Relaxed surfaces of K2NbSbO6 (Fm-3m)

Miller indices refer to the conventional cell with roughly a = 7.9 Å. A slab's termination, or an adsorbate's site, needn't be the most stable one. Unless it was free, the lattice is the bulk crystal's, which may come from another functional.

A (211) slab (14 K, 7 Nb, 42 O and 7 Sb atoms), relaxed in r2SCAN:
70
Lattice="5.6253 0 0 0 13.7791 0 0 0 26.9272" pbc="T T F"
O 5.519 6.2 7.107
O 5.55 13.151 7.287
K 5.534 3.635 7.952
K 5.553 10.5 7.985
O 2.734 3.561 8.679
Sb 5.548 6.988 8.744
O 2.722 10.452 8.716
Nb 5.546 0.111 8.875
O 1.401 1.138 9.32
O 4.065 1.137 9.317
O 1.374 8.068 9.255
O 4.134 8.107 9.267
O 5.544 5.659 10.102
Nb 2.733 9.349 10.109
O 5.546 12.482 10.132
Sb 2.733 2.425 10.159
K 2.738 5.744 10.175
K 2.731 12.634 10.214
O 1.297 3.406 11.102
O 4.171 3.404 11.101
O 1.308 10.317 11.058
O 4.147 10.328 11.061
O 2.732 1.139 11.811
K 5.547 1.194 11.913
Nb 5.546 4.566 11.863
O 2.735 7.996 11.857
K 5.545 8.042 11.872
Sb 5.545 11.443 11.853
O 1.306 5.732 12.616
O 4.161 5.731 12.616
O 1.316 12.643 12.612
O 4.15 12.645 12.614
O 5.545 10.336 13.448
Nb 2.734 0 13.464
O 5.545 3.443 13.479
K 2.732 3.48 13.474
Sb 2.733 6.89 13.464
K 2.732 10.299 13.453
O 1.316 1.137 14.315
O 4.15 1.134 14.314
O 1.306 8.047 14.311
O 4.161 8.048 14.311
K 5.547 12.585 15.014
Sb 5.545 2.337 15.074
K 5.545 5.737 15.055
O 2.735 5.783 15.07
Nb 5.546 9.213 15.064
O 2.732 12.64 15.116
O 1.297 10.374 15.826
O 4.171 10.375 15.826
O 1.308 3.462 15.869
O 4.147 3.451 15.866
K 2.731 1.145 16.713
O 5.546 1.297 16.795
Nb 2.733 4.43 16.818
K 2.738 8.035 16.752
O 5.544 8.12 16.825
Sb 2.733 11.354 16.769
O 1.401 12.641 17.607
O 4.065 12.642 17.611
O 1.374 5.711 17.672
O 4.134 5.672 17.66
Nb 5.546 13.668 18.052
O 2.722 3.327 18.212
Sb 5.548 6.791 18.183
O 2.734 10.218 18.248
K 5.553 3.279 18.943
K 5.534 10.144 18.975
O 5.55 0.628 19.64
O 5.519 7.579 19.82

A (211) slab (14 K, 7 Nb, 42 O and 7 Sb atoms), relaxed in r2SCAN:
70
Lattice="5.6253 0 0 0 13.7791 0 0 0 28.5512" pbc="T T F"
O 0.009 1.77 7.629
O 0.754 12.761 8.096
O 4.889 12.761 8.096
Nb 0.009 0.602 8.912
K 0.009 3.734 9.192
K 0.009 10.565 9.161
Sb 0.009 7.072 9.44
O 2.821 10.401 9.491
O 1.491 1.379 9.986
O 4.151 1.379 9.986
O 1.43 8.091 10.198
O 4.213 8.091 10.198
K 2.821 12.722 10.568
O 0.009 5.741 10.871
Nb 2.821 9.387 10.924
O 0.009 12.697 11.012
Sb 2.821 2.252 11.084
K 2.821 5.887 11.06
O 1.452 3.525 11.585
O 4.19 3.525 11.585
O 1.398 10.336 11.911
O 4.244 10.336 11.911
K 0.009 1.106 12.543
O 2.821 1.096 12.573
K 0.009 8.103 12.624
Sb 0.009 11.585 12.551
Nb 0.009 4.602 12.66
O 2.821 7.998 12.721
O 1.388 5.714 13.376
O 4.254 5.714 13.376
O 1.423 12.621 13.512
O 4.22 12.621 13.512
O 0.009 3.383 14.104
K 2.821 10.331 14.212
K 2.821 3.444 14.293
Sb 2.821 6.887 14.253
Nb 2.821 13.777 14.253
O 0.009 10.389 14.402
O 1.422 1.152 14.992
O 4.22 1.152 14.992
O 1.388 8.059 15.13
O 4.254 8.059 15.13
O 2.821 5.775 15.785
Nb 0.009 9.172 15.847
K 0.009 5.671 15.881
O 2.821 12.679 15.934
Sb 0.009 2.189 15.954
K 0.009 12.667 15.961
O 1.399 3.436 16.594
O 4.244 3.436 16.594
O 1.452 10.247 16.922
O 4.19 10.247 16.922
K 2.821 7.885 17.445
Sb 2.821 11.521 17.422
O 0.009 1.075 17.492
Nb 2.821 4.386 17.581
O 0.009 8.031 17.636
K 2.821 1.051 17.941
O 1.429 5.681 18.306
O 4.213 5.681 18.306
O 1.491 12.394 18.521
O 4.151 12.394 18.521
O 2.821 3.373 19.016
Sb 0.009 6.699 19.066
K 0.009 3.209 19.344
K 0.009 10.038 19.314
Nb 0.009 13.17 19.595
O 0.754 1.013 20.408
O 4.889 1.013 20.408
O 0.009 12.003 20.878

A (210) slab (12 K, 6 Nb, 36 O and 6 Sb atoms), relaxed in r2SCAN:
60
Lattice="7.9553 0 0 -3.9777 8.8943 0 0 0 26.2332" pbc="T T F"
O 3.656 4.167 7.345
O 1.036 5.238 7.641
K 1.868 8.231 7.576
K 2.007 2.276 8.035
O -1.958 5.309 8.417
O -0.145 0.918 8.705
O 4.041 0.858 8.682
Sb 4.071 5.298 8.707
Nb -0.142 5.457 8.925
O 3.671 7.064 9.166
K 5.844 2.582 9.372
O 0.119 7.122 9.625
Nb -0.021 0.166 10.325
Sb 3.937 0.102 10.395
O 0.128 4.282 10.356
O 3.977 4.48 10.416
O -2.034 8.806 10.406
O 1.98 8.889 10.54
O 0.015 1.774 11.367
O 3.953 1.801 11.406
K -2.065 6.284 11.431
K 2.06 6.273 11.384
O 5.974 3.59 12.123
O 3.992 7.919 12.218
O -0.063 8.027 12.202
Sb 0.014 3.537 12.257
Nb 3.964 3.499 12.303
O 2.016 3.597 12.256
O -0.019 5.377 13.005
K 1.936 0.886 13.111
K 6.019 0.893 13.122
O 3.997 5.296 13.228
Nb 0.014 7.175 13.93
O 4.04 2.646 14.031
O -0.015 2.755 14.015
O 1.962 7.076 13.977
Sb 3.963 7.136 13.976
O -1.996 7.084 14.11
K -1.912 4.39 14.802
K 1.917 4.4 14.849
O 0.025 8.872 14.828
O 7.941 0.005 14.866
O 1.998 1.784 15.693
Sb 4.019 1.677 15.838
O 6.011 1.867 15.827
O 0.001 6.193 15.817
Nb 0.021 1.613 15.908
O 3.85 6.391 15.877
O 3.859 3.551 16.608
K -1.867 8.091 16.861
O 0.306 3.61 17.067
Nb 4.12 5.216 17.308
O 0.145 0.86 17.528
Sb -0.093 5.375 17.526
O 3.914 0.921 17.551
O -2.019 5.364 17.816
K 1.971 8.398 18.198
O 2.941 5.435 18.592
K 2.109 2.442 18.657
O 0.322 6.506 18.889

A (100) slab (6 K, 3 Nb, 18 O and 3 Sb atoms), relaxed in r2SCAN:
30
Lattice="5.6253 0 0 0 5.6253 0 0 0 27.4932" pbc="T T F"
K 0 2.813 7.608
O 0 0 7.745
Nb 0 0 9.508
O 1.43 1.468 9.595
O 4.195 1.468 9.595
O 1.43 4.157 9.595
O 4.195 4.157 9.595
Sb 2.813 2.813 9.872
O 0 0 11.749
K 2.813 0 11.716
K 0 2.813 11.738
O 2.813 2.813 11.759
Sb 0 0 13.747
O 1.423 1.422 13.747
O 4.202 1.422 13.747
Nb 2.813 2.813 13.747
O 1.423 4.204 13.747
O 4.202 4.204 13.747
O 0 0 15.744
O 2.813 2.813 15.734
K 2.813 0 15.777
K 0 2.813 15.756
Sb 2.813 2.813 17.621
O 1.43 1.468 17.898
O 4.195 1.468 17.898
O 1.43 4.157 17.898
O 4.195 4.157 17.898
Nb 0 0 17.985
O 0 0 19.749
K 0 2.813 19.886

A (110) slab (8 K, 4 Nb, 24 O and 4 Sb atoms), relaxed in r2SCAN:
40
Lattice="5.6253 0 0 0 7.9553 0 0 0 26.8107" pbc="T T F"
O 4.451 3.978 7.759
O 1.29 0 7.934
K 2.846 2.026 8.634
K 2.846 5.93 8.634
Nb 0.211 0 9.336
O 5.609 1.973 9.278
Sb 5.482 3.978 9.293
O 5.609 5.982 9.278
O 4.009 0 10.398
O 1.507 3.978 10.355
O 1.305 0 10.83
O 4.237 3.978 10.754
Sb 2.889 0 11.99
O 2.781 1.997 12.019
K 5.598 2.001 12.027
Nb 2.741 3.978 12.004
O 2.781 5.958 12.019
K 5.598 5.954 12.027
O 4.363 0 13.306
O 1.256 3.978 13.289
O 1.557 0 13.522
O 4.075 3.978 13.504
Nb 0.071 0 14.807
O 0.032 1.98 14.792
K 2.839 1.976 14.784
Sb 5.549 3.978 14.821
O 0.032 5.975 14.792
K 2.839 5.979 14.784
O 1.508 3.978 15.981
O 4.201 0 16.057
O 4.429 3.978 16.412
O 1.306 0 16.456
Sb 2.956 0 17.518
O 2.829 2.004 17.533
Nb 2.602 3.978 17.475
O 2.829 5.951 17.533
K 5.592 1.952 18.177
K 5.592 6.003 18.177
O 1.523 3.978 18.877
O 3.987 0 19.052

A (100) slab (12 K, 6 Nb, 36 O and 6 Sb atoms), relaxed in r2SCAN:
60
Lattice="5.6253 0 0 0 11.2506 0 0 0 27.4932" pbc="T T F"
K 2.813 11.124 7.532
K 0 8.388 7.567
O 0 11.082 7.714
O 2.813 8.462 7.775
O 1.464 1.47 9.539
O 4.162 1.47 9.539
Nb 0 11.22 9.49
O 1.415 4.217 9.652
O 4.211 4.217 9.652
O 1.342 6.958 9.731
O 4.284 6.958 9.731
Sb 2.813 8.425 9.653
Sb 2.813 2.83 9.831
O 1.396 9.858 9.775
O 4.229 9.858 9.775
Nb 0 5.612 9.972
K 2.813 11.223 11.647
O 0 0.098 11.713
K 0 2.744 11.692
O 2.813 8.38 11.713
K 0 8.511 11.71
O 2.813 2.816 11.755
O 0 5.563 11.812
K 2.813 5.655 11.78
Sb 0 0.013 13.612
Nb 2.813 2.813 13.747
O 1.413 4.208 13.725
O 4.213 4.208 13.725
Nb 2.813 8.438 13.747
O 1.404 9.85 13.74
O 4.221 9.85 13.74
O 1.413 1.418 13.768
O 4.213 1.418 13.768
O 1.404 7.026 13.753
O 4.221 7.026 13.753
Sb 0 5.612 13.881
O 0 0.063 15.681
O 2.813 2.809 15.739
K 2.813 11.221 15.713
K 0 2.881 15.801
O 0 5.527 15.781
K 2.813 5.653 15.846
K 0 8.365 15.783
O 2.813 8.496 15.78
Nb 0 0.014 17.521
Sb 2.813 2.795 17.662
O 1.396 7.018 17.718
O 4.229 7.018 17.718
O 1.415 1.408 17.841
O 4.211 1.408 17.841
Sb 2.813 8.451 17.84
O 1.342 9.917 17.762
O 4.284 9.917 17.762
O 1.464 4.155 17.954
O 4.162 4.155 17.954
Nb 0 5.655 18.003
O 2.813 8.414 19.718
O 0 5.793 19.779
K 0 8.488 19.926
K 2.813 5.752 19.961
